Relaxed structures: P63/mmc Zr2InN(0001) on Fm-3m Au(100)

7 cells of Zr2InN(0001) on 8 of Au(100), with [1-100] along [011]; the film is strained by +2.2% and +1.1% in the plane and −1.4% along its normal. The learned potential PET-MAD placed the film on the substrate, for up to three pairs of terminations. DFT then relaxed up to 6 Å on each side of the interface, with the rest of the substrate held and the rest of the film rigid, and the same atoms of each slab alone.

The interface (48 Au, 14 In, 14 N and 28 Zr atoms), relaxed in r2SCAN+rVV10:
104
Lattice="-5.8147 0 0 -2.9074 -11.6294 0 0 0 38.4" pbc="T T F"
Au -7.266 -10.182 6.806
Au -4.358 -10.182 6.806
Au -7.266 -7.274 6.806
Au -4.358 -7.274 6.806
Au -4.358 -4.367 6.806
Au -1.451 -4.367 6.806
Au -4.358 -1.46 6.806
Au -1.451 -1.46 6.806
Au -5.814 -8.729 8.843
Au -2.906 -8.729 8.843
Au -5.814 -5.822 8.843
Au -2.906 -5.822 8.843
Au -5.814 -2.915 8.843
Au -2.906 -2.915 8.843
Au -5.814 -0.007 8.843
Au -2.906 -0.007 8.843
Au -7.262 -10.173 10.911
Au -4.354 -10.173 10.911
Au -7.262 -7.265 10.911
Au -4.354 -7.265 10.911
Au -4.354 -4.358 10.911
Au -1.447 -4.358 10.911
Au -4.354 -1.451 10.911
Au -1.447 -1.451 10.911
Au -2.898 -8.719 12.948
Au -5.805 -2.902 12.949
Au -5.784 -11.623 12.97
Au -2.912 -11.626 12.953
Au -5.784 -8.726 12.962
Au -5.787 -5.816 12.952
Au -2.88 -5.803 12.951
Au -2.876 -2.891 12.962
Au -7.267 -10.176 14.969
Au -7.234 -7.269 14.98
Au -4.304 -7.26 15.015
Au -4.324 -4.351 14.98
Au -1.399 -4.355 15.013
Au -4.36 -1.445 14.969
Au -4.319 -10.165 15.07
Au -1.413 -1.444 15.066
Au -5.883 -11.617 17.133
Au -5.832 -8.806 17.112
Au -5.746 -5.966 17.125
Au -2.838 -5.652 17.124
Au -2.916 -2.801 17.109
Au -2.85 -8.597 17.161
Au -5.749 -3.036 17.163
Au -5.788 -0.004 17.169
Zr -7.34 -10.009 19.323
Zr -4.432 -1.641 19.325
Zr -4.426 -8.276 19.414
Zr -7.333 -6.725 19.352
Zr -4.425 -4.929 19.359
Zr -1.519 -3.384 19.409
Zr -1.518 -0.016 19.442
N -3.477 -9.969 20.572
N -6.386 -8.337 20.608
N -3.471 -6.633 20.583
N -6.38 -5.023 20.581
N -3.476 -3.318 20.609
N -0.57 -1.688 20.572
N -3.483 -0.013 20.625
Zr -5.422 -9.975 21.805
Zr -2.501 -8.326 21.802
Zr -5.412 -6.646 21.8
Zr -2.504 -5.007 21.802
Zr -5.408 -3.327 21.802
Zr -2.515 -1.68 21.806
Zr -5.411 -0.012 21.804
In -7.346 -9.979 24.249
In -4.438 -8.318 24.249
In -7.346 -6.657 24.249
In -4.438 -4.995 24.249
In -1.531 -3.334 24.249
In -4.438 -1.673 24.249
In -1.531 -0.011 24.249
Zr -5.416 -9.977 26.691
Zr -2.508 -8.315 26.691
Zr -5.416 -6.654 26.691
Zr -2.508 -4.993 26.691
Zr -5.416 -3.331 26.691
Zr -2.508 -1.67 26.691
Zr -5.416 -0.009 26.691
N -3.478 -9.977 27.931
N -6.385 -8.316 27.931
N -3.478 -6.655 27.931
N -6.385 -4.993 27.931
N -3.478 -3.332 27.931
N -0.571 -1.671 27.931
N -3.478 -0.009 27.931
Zr -7.357 -9.978 29.132
Zr -4.45 -8.316 29.132
Zr -7.357 -6.655 29.132
Zr -4.45 -4.994 29.132
Zr -1.542 -3.332 29.132
Zr -4.45 -1.671 29.132
Zr -1.542 -0.009 29.132
In -5.415 -9.98 31.602
In -2.508 -8.319 31.602
In -5.415 -6.657 31.602
In -2.508 -4.996 31.602
In -5.415 -3.335 31.602
In -2.508 -1.673 31.602
In -5.415 -0.012 31.602

The strained slab of P63/mmc Zr2InN(0001) alone (14 In, 14 N and 28 Zr atoms), relaxed in r2SCAN+rVV10:
56
Lattice="-5.8147 0 0 -2.9074 -11.6294 0 0 0 25.6" pbc="T T F"
Zr -7.31 -9.981 6.702
Zr -4.403 -8.32 6.702
Zr -7.31 -6.659 6.702
Zr -4.403 -4.997 6.702
Zr -1.496 -3.336 6.702
Zr -4.403 -1.675 6.702
Zr -1.495 -0.013 6.702
N -3.436 -9.978 7.922
N -6.344 -8.317 7.922
N -3.436 -6.655 7.922
N -6.344 -4.994 7.922
N -3.436 -3.333 7.922
N -0.529 -1.671 7.922
N -3.436 -0.01 7.922
Zr -5.372 -9.976 9.116
Zr -2.465 -8.315 9.116
Zr -5.372 -6.654 9.116
Zr -2.465 -4.992 9.116
Zr -5.372 -3.331 9.116
Zr -2.465 -1.67 9.116
Zr -5.372 -0.008 9.116
In -7.31 -9.976 11.569
In -4.402 -8.315 11.569
In -7.31 -6.654 11.569
In -4.402 -4.992 11.569
In -1.495 -3.331 11.569
In -4.402 -1.67 11.569
In -1.495 -0.008 11.569
Zr -5.379 -9.974 14.011
Zr -2.472 -8.312 14.011
Zr -5.379 -6.651 14.011
Zr -2.472 -4.99 14.011
Zr -5.379 -3.328 14.011
Zr -2.472 -1.667 14.011
Zr -5.379 -0.006 14.011
N -3.442 -9.975 15.252
N -6.349 -8.313 15.252
N -3.442 -6.652 15.252
N -6.349 -4.99 15.252
N -3.442 -3.329 15.252
N -0.534 -1.668 15.252
N -3.442 -0.006 15.252
Zr -7.321 -9.975 16.453
Zr -4.413 -8.313 16.453
Zr -7.321 -6.652 16.453
Zr -4.413 -4.99 16.453
Zr -1.506 -3.329 16.453
Zr -4.413 -1.668 16.453
Zr -1.506 -0.006 16.453
In -5.379 -9.977 18.923
In -2.472 -8.316 18.923
In -5.379 -6.654 18.923
In -2.472 -4.993 18.923
In -5.379 -3.332 18.923
In -2.472 -1.67 18.923
In -5.379 -0.009 18.923
